Relaxed structures: Fd-3m Si(100) on I41/amd In2S3(001)

4 cells of Si(100) on 1 of In2S3(001), with [011] along [010]; the film is strained by −0.5% and −0.5% in the plane and +0.5% along its normal. The learned potential PET-MAD placed the film on the substrate, for up to three pairs of terminations. DFT then relaxed up to 6 Å on each side of the interface, with the rest of the substrate held and the rest of the film rigid, and the same atoms of each slab alone.

The interface (H8In24S36Si68), relaxed in r2SCAN+rVV10:
136
Lattice="7.6427 0 0 0 7.6427 0 0 0 60.48" pbc="T T F"
S 2.119 3.824 6.727
S 5.523 3.818 6.73
S 5.576 0 7.166
S 2.061 7.64 7.165
In 3.817 1.911 7.292
In 3.82 5.731 7.289
In -0.001 3.821 8.058
In 1.831 0 9.704
In 5.814 0.002 9.704
S 0.002 1.899 9.71
S 7.642 5.744 9.708
S 3.823 1.803 9.816
S 3.821 5.841 9.815
In 3.821 3.821 11.195
S 1.841 0 12.264
S 5.802 0 12.264
In 0 1.763 12.396
In 0 5.88 12.396
S 1.741 3.821 12.539
S 5.902 3.821 12.539
S 0 2.08 15.017
S 0 5.562 15.017
In 2.058 3.821 15.16
In 5.584 3.821 15.16
S 3.821 1.98 15.292
S 3.821 5.662 15.292
In 0 0 16.361
In 3.821 1.911 17.839
S 1.961 3.821 17.809
S 5.682 3.821 17.809
In 3.821 5.732 17.839
S 1.961 0 17.869
S 5.682 0 17.869
In 0 3.821 19.317
S 3.821 1.841 20.386
S 3.821 5.802 20.386
In 2.058 0 20.518
In 5.584 0 20.518
S 0 1.741 20.661
S 0 5.902 20.661
S 1.741 0 23.139
S 5.902 0 23.139
In 0 2.058 23.282
In 0 5.584 23.282
S 1.841 3.821 23.414
S 5.802 3.821 23.414
In 3.821 0 24.593
S 0.001 2.044 25.926
In 1.992 3.822 25.91
In 5.654 3.822 25.91
S 0.001 5.598 25.928
S 3.822 1.973 26.216
S 3.822 5.669 26.218
In 0.001 0.002 27.315
S 1.885 3.806 28.687
S 5.76 3.805 28.687
S 1.964 7.629 28.756
S 5.681 7.628 28.757
In 3.822 2.004 29.468
In 3.822 5.612 29.464
Si 1.178 3.811 30.721
Si 6.468 3.811 30.721
Si 1.184 7.632 30.781
Si 6.462 7.632 30.781
Si 1.868 1.913 31.962
Si 5.779 1.913 31.962
Si 1.868 5.709 31.963
Si 5.779 5.709 31.963
Si 3.823 1.9 33.318
Si 3.823 5.719 33.319
Si 0.002 1.911 33.439
Si 0.002 5.708 33.44
Si 3.823 3.809 34.722
Si 3.823 7.631 34.721
Si 0.002 3.809 34.794
Si 0.002 7.631 34.778
Si 1.913 3.809 36.125
Si 5.734 3.809 36.125
Si 1.913 7.63 36.125
Si 5.734 7.63 36.125
Si 1.913 1.898 37.489
Si 5.734 1.898 37.489
Si 1.913 5.719 37.489
Si 5.734 5.719 37.489
Si 0.002 1.898 38.853
Si 3.823 1.898 38.853
Si 0.002 5.719 38.853
Si 3.823 5.719 38.853
Si 0.002 3.809 40.217
Si 3.823 3.809 40.217
Si 0.002 7.63 40.217
Si 3.823 7.63 40.217
Si 1.913 3.809 41.582
Si 5.734 3.809 41.582
Si 1.913 7.63 41.582
Si 5.734 7.63 41.582
Si 1.913 1.898 42.946
Si 5.734 1.898 42.946
Si 1.913 5.719 42.946
Si 5.734 5.719 42.946
Si 0.002 1.898 44.31
Si 3.823 1.898 44.31
Si 0.002 5.719 44.31
Si 3.823 5.719 44.31
Si 0.002 3.809 45.674
Si 3.823 3.809 45.674
Si 0.002 7.63 45.674
Si 3.823 7.63 45.674
Si 1.913 3.809 47.038
Si 5.734 3.809 47.038
Si 1.913 7.63 47.038
Si 5.734 7.63 47.038
Si 1.916 1.898 48.398
Si 5.737 1.898 48.398
Si 1.916 5.72 48.398
Si 5.737 5.72 48.398
Si 0.006 1.928 49.76
Si 3.828 1.928 49.76
Si 0.006 5.749 49.76
Si 3.828 5.749 49.76
Si 0.008 0.021 51.121
Si 3.83 0.021 51.121
Si 0.008 3.842 51.121
Si 3.83 3.842 51.121
Si 1.919 3.515 52.418
Si 5.74 3.515 52.418
Si 1.919 7.337 52.418
Si 5.74 7.337 52.418
H 1.92 2.045 52.631
H 5.742 2.045 52.631
H 1.92 5.867 52.631
H 5.742 5.867 52.631
H 1.916 0.244 53.797
H 5.737 0.244 53.797
H 1.916 4.066 53.797
H 5.737 4.066 53.797

The strained slab of Fd-3m Si(100) alone (H8Si68), relaxed in r2SCAN+rVV10:
76
Lattice="7.6427 0 0 0 7.6427 0 0 0 38.4" pbc="T T F"
Si 6.339 3.803 7.531
Si 1.304 7.624 7.53
Si 0.93 3.803 8.268
Si 6.711 7.624 8.265
Si 1.824 1.784 9.009
Si 5.819 2 9.007
Si 5.819 5.606 9.007
Si 1.824 5.822 9.009
Si 3.823 1.894 10.303
Si 3.822 5.714 10.304
Si 7.642 1.892 10.528
Si 7.642 5.714 10.528
Si 3.816 3.804 11.729
Si 3.834 7.625 11.728
Si 7.636 3.803 11.863
Si 0.013 7.624 11.864
Si 1.914 3.804 13.169
Si 5.735 3.804 13.169
Si 1.914 7.625 13.169
Si 5.735 7.625 13.169
Si 1.914 1.893 14.533
Si 5.735 1.893 14.533
Si 1.914 5.714 14.533
Si 5.735 5.714 14.533
Si 0.003 1.893 15.897
Si 3.825 1.893 15.897
Si 0.003 5.714 15.897
Si 3.825 5.714 15.897
Si 0.003 3.804 17.261
Si 3.825 3.804 17.261
Si 0.003 7.625 17.261
Si 3.825 7.625 17.261
Si 1.914 3.804 18.626
Si 5.735 3.804 18.626
Si 1.914 7.625 18.626
Si 5.735 7.625 18.626
Si 1.914 1.893 19.99
Si 5.735 1.893 19.99
Si 1.914 5.714 19.99
Si 5.735 5.714 19.99
Si 0.003 1.893 21.354
Si 3.825 1.893 21.354
Si 0.003 5.714 21.354
Si 3.825 5.714 21.354
Si 0.003 3.804 22.718
Si 3.825 3.804 22.718
Si 0.003 7.625 22.718
Si 3.825 7.625 22.718
Si 1.914 3.804 24.082
Si 5.735 3.804 24.082
Si 1.914 7.625 24.082
Si 5.735 7.625 24.082
Si 1.917 1.893 25.442
Si 5.739 1.893 25.442
Si 1.917 5.714 25.442
Si 5.739 5.714 25.442
Si 0.008 1.923 26.804
Si 3.829 1.923 26.804
Si 0.008 5.744 26.804
Si 3.829 5.744 26.804
Si 0.01 0.015 28.165
Si 3.831 0.015 28.165
Si 0.01 3.837 28.165
Si 3.831 3.837 28.165
Si 1.92 3.51 29.462
Si 5.742 3.51 29.462
Si 1.92 7.331 29.462
Si 5.742 7.331 29.462
H 1.922 2.04 29.675
H 5.743 2.04 29.675
H 1.922 5.862 29.675
H 5.743 5.862 29.675
H 1.917 0.239 30.841
H 5.739 0.239 30.841
H 1.917 4.061 30.841
H 5.739 4.061 30.841
